Relaxed structures: Fm-3m TiN(100) on I4/mmm TiH2(112)

3 cells of TiN(100) on 2 of TiH2(112), with [011] along [11-1]; the film is strained by +2.7% and +0.6% in the plane and −0.4% along its normal. The learned potential PET-MAD placed the film on the substrate, for up to three pairs of terminations. DFT then relaxed up to 6 Å on each side of the interface, with the rest of the substrate held and the rest of the film rigid, and the same atoms of each slab alone.

The interface (28 H, 18 N and 32 Ti atoms), relaxed in r2SCAN+rVV10:
78
Lattice="3.073 0 0 0 9.0337 0 0 0 35.84" pbc="T T F"
H 2.061 1.082 7.034
H 2.064 3.428 7.036
H 2.061 5.599 7.034
H 2.064 7.945 7.036
Ti 0.531 4.515 7.448
Ti 0.531 9.032 7.448
Ti 2.041 2.256 8.592
Ti 2.041 6.773 8.592
H 0.505 1.2 8.748
H 0.505 3.314 8.747
H 0.505 5.716 8.748
H 0.505 7.83 8.747
Ti 0.46 0 10.2
H 1.995 1.142 10.174
H 1.994 3.369 10.173
Ti 0.46 4.516 10.2
H 1.995 5.659 10.174
H 1.994 7.886 10.173
H 0.37 1.129 11.7
Ti 1.907 2.258 11.7
H 0.37 3.388 11.7
H 0.37 5.646 11.7
Ti 1.907 6.775 11.7
H 0.37 7.904 11.7
H 1.854 1.106 13.211
H 1.854 3.412 13.21
Ti 0.31 4.551 13.213
Ti 0.31 9.001 13.213
H 1.852 5.693 13.301
H 1.852 7.859 13.3
H 0.285 1.17 14.694
Ti 1.818 2.26 14.738
H 0.285 3.35 14.695
H 0.283 5.632 14.878
Ti 1.814 6.777 14.924
H 0.283 7.922 14.88
Ti 0.268 0.233 16.29
H 1.807 1.291 16.329
H 1.807 3.231 16.329
Ti 0.268 4.29 16.289
H 1.808 5.48 16.479
H 1.808 8.076 16.479
Ti 1.807 2.262 18.202
N 0.27 0.688 18.266
N 0.27 3.838 18.266
N 0.27 6.78 18.442
Ti 1.806 5.375 18.485
Ti 1.806 8.184 18.485
N 1.807 2.263 20.327
Ti 0.271 0.798 20.373
Ti 0.271 3.728 20.372
N 1.808 5.262 20.475
Ti 0.271 6.779 20.489
N 1.807 8.297 20.475
N 0.272 0.768 22.508
Ti 1.808 2.263 22.508
N 0.272 3.758 22.508
Ti 1.808 5.259 22.516
Ti 1.808 8.3 22.516
N 0.272 6.78 22.565
Ti 0.271 0.758 24.621
N 1.81 2.263 24.595
Ti 0.271 3.769 24.621
N 1.81 5.274 24.595
Ti 0.271 6.78 24.621
N 1.81 8.285 24.595
N 0.274 0.757 26.712
Ti 1.809 2.262 26.692
N 0.274 3.768 26.712
Ti 1.809 5.273 26.692
N 0.274 6.779 26.712
Ti 1.809 8.284 26.692
Ti 0.275 0.756 28.676
Ti 0.275 3.767 28.676
Ti 0.275 6.778 28.676
N 1.813 2.263 28.842
N 1.813 5.274 28.842
N 1.813 8.286 28.842

The strained slab of Fm-3m TiN(100) alone (18 N and 18 Ti atoms), relaxed in r2SCAN+rVV10:
36
Lattice="3.073 0 0 0 9.0337 0 0 0 24" pbc="T T F"
N 0.28 0.761 6.742
N 0.28 3.772 6.742
N 0.28 6.783 6.742
Ti 1.816 2.266 6.898
Ti 1.816 5.277 6.898
Ti 1.816 8.289 6.898
Ti 0.28 0.761 8.91
N 1.816 2.266 8.85
Ti 0.28 3.772 8.91
N 1.816 5.278 8.85
Ti 0.28 6.783 8.91
N 1.816 8.289 8.85
Ti 1.817 2.266 10.948
Ti 1.817 5.278 10.948
Ti 1.817 8.289 10.948
N 0.28 0.761 10.985
N 0.28 3.772 10.985
N 0.28 6.783 10.985
N 1.818 2.266 13.036
N 1.818 5.277 13.036
N 1.818 8.288 13.036
Ti 0.279 0.761 13.062
Ti 0.279 3.772 13.062
Ti 0.279 6.784 13.062
Ti 1.817 2.265 15.133
Ti 1.817 5.276 15.133
Ti 1.817 8.288 15.133
N 0.282 0.76 15.153
N 0.282 3.771 15.153
N 0.282 6.782 15.153
Ti 0.282 0.759 17.117
Ti 0.282 3.77 17.117
Ti 0.282 6.782 17.117
N 1.821 2.267 17.283
N 1.821 5.278 17.283
N 1.821 8.289 17.283
